Relaxed structures: Ca2AuO2Br

One point defect at a time was put into Ca2AuO2Br: Au-on-Br antisite; Au vacancy; H interstitial. The perfect cell has 24 atoms. Its lattice was held, and the atoms relaxed.

Ca2AuO2Br (R-3m), relaxed in PBEsol:
{"group": "R-3m", "cell": {"a": 3.769, "c": 28.328}, "sites": [["Au", "3a", 0, 0, 0], ["Br", "3b", 0, 0, 0.5], ["Ca", "6c", 0, 0, 0.2438], ["O", "6c", 0, 0, 0.0706]]}

A neutral Au-on-Br antisite in Ca2AuO2Br (R-3m), 24-atom cell, relaxed in r2SCAN:
{"group": "R-3m", "cell": {"a": 7.594, "c": 28.587}, "sites": [["Au", "3a", 0, 0, 0], ["Au", "3b", 0, 0, 0.5], ["Au", "9e", 0, 0.5, 0], ["Br", "9d", 0, 0.5, 0.5], ["Ca", "6c", 0, 0, 0.2435], ["Ca", "18h", 0.0004, 0.5002, 0.7558], ["O", "6c", 0, 0, 0.0703], ["O", "18h", 0.0005, 0.5003, 0.9296]]}

A neutral Au-on-Br antisite in Ca2AuO2Br (R-3m), 24-atom cell, relaxed in PBEsol:
{"group": "R-3m", "cell": {"a": 7.538, "c": 28.328}, "sites": [["Au", "3a", 0, 0, 0], ["Au", "3b", 0, 0, 0.5], ["Au", "9e", 0, 0.5, 0], ["Br", "9d", 0, 0.5, 0.5], ["Ca", "6c", 0, 0, 0.2435], ["Ca", "18h", 0.0004, 0.5002, 0.7559], ["O", "6c", 0, 0, 0.0705], ["O", "18h", 0.0006, 0.5003, 0.9294]]}

A neutral Au vacancy in Ca2AuO2Br (R-3m), 24-atom cell, spin-polarized, relaxed in r2SCAN:
{"group": "R-3m", "cell": {"a": 7.594, "c": 28.587}, "sites": [["Au", "9e", 0, 0.5, 0], ["Br", "3b", 0, 0, 0.5], ["Br", "9d", 0, 0.5, 0.5], ["Ca", "6c", 0, 0, 0.243], ["Ca", "18h", 0.002, 0.501, 0.7558], ["O", "6c", 0, 0, 0.0729], ["O", "18h", 0.0012, 0.5006, 0.9299]]}

A neutral Au vacancy in Ca2AuO2Br (R-3m), 24-atom cell, spin-polarized, relaxed in PBEsol:
{"group": "R-3m", "cell": {"a": 7.538, "c": 28.328}, "sites": [["Au", "9e", 0, 0.5, 0], ["Br", "3b", 0, 0, 0.5], ["Br", "9d", 0, 0.5, 0.5], ["Ca", "6c", 0, 0, 0.2421], ["Ca", "18h", 0.0079, 0.5039, 0.7561], ["O", "6c", 0, 0, 0.074], ["O", "18h", 0.0026, 0.5013, 0.9302]]}

A neutral H interstitial in Ca2AuO2Br (R-3m), 24-atom cell, spin-polarized, relaxed in r2SCAN:
{"group": "C2/m", "cell": {"a": 13.154, "b": 7.594, "c": 10.489, "beta": 114.71}, "sites": [["Au", "4g", 0, 0.2475, 0], ["Au", "4i", 0.2481, 0.5, 0.9994], ["Br", "4h", 0, 0.2484, 0.5], ["Br", "4i", 0.2492, 0, 0.4986], ["Ca", "4i", 0.0069, 0, 0.2636], ["Ca", "4i", 0.0074, 0.5, 0.2705], ["Ca", "8j", 0.2415, 0.2491, 0.7294], ["H", "2a", 0, 0, 0], ["O", "4i", 0.1784, 0, 0.7891], ["O", "4i", 0.1787, 0.5, 0.7881], ["O", "8j", 0.0727, 0.2535, 0.213]]}

A neutral H interstitial in Ca2AuO2Br (R-3m), 24-atom cell, spin-polarized, relaxed in PBEsol:
{"group": "C2/m", "cell": {"a": 13.057, "b": 7.538, "c": 10.398, "beta": 114.75}, "sites": [["Au", "4g", 0, 0.2478, 0], ["Au", "4i", 0.2482, 0.5, 0.9995], ["Br", "4h", 0, 0.2482, 0.5], ["Br", "4i", 0.2492, 0, 0.4986], ["Ca", "4i", 0.0068, 0, 0.2639], ["Ca", "4i", 0.0073, 0.5, 0.2705], ["Ca", "8j", 0.2415, 0.2491, 0.7292], ["H", "2a", 0, 0, 0], ["O", "4i", 0.1783, 0, 0.7884], ["O", "4i", 0.1787, 0.5, 0.7875], ["O", "8j", 0.0729, 0.2535, 0.2138]]}
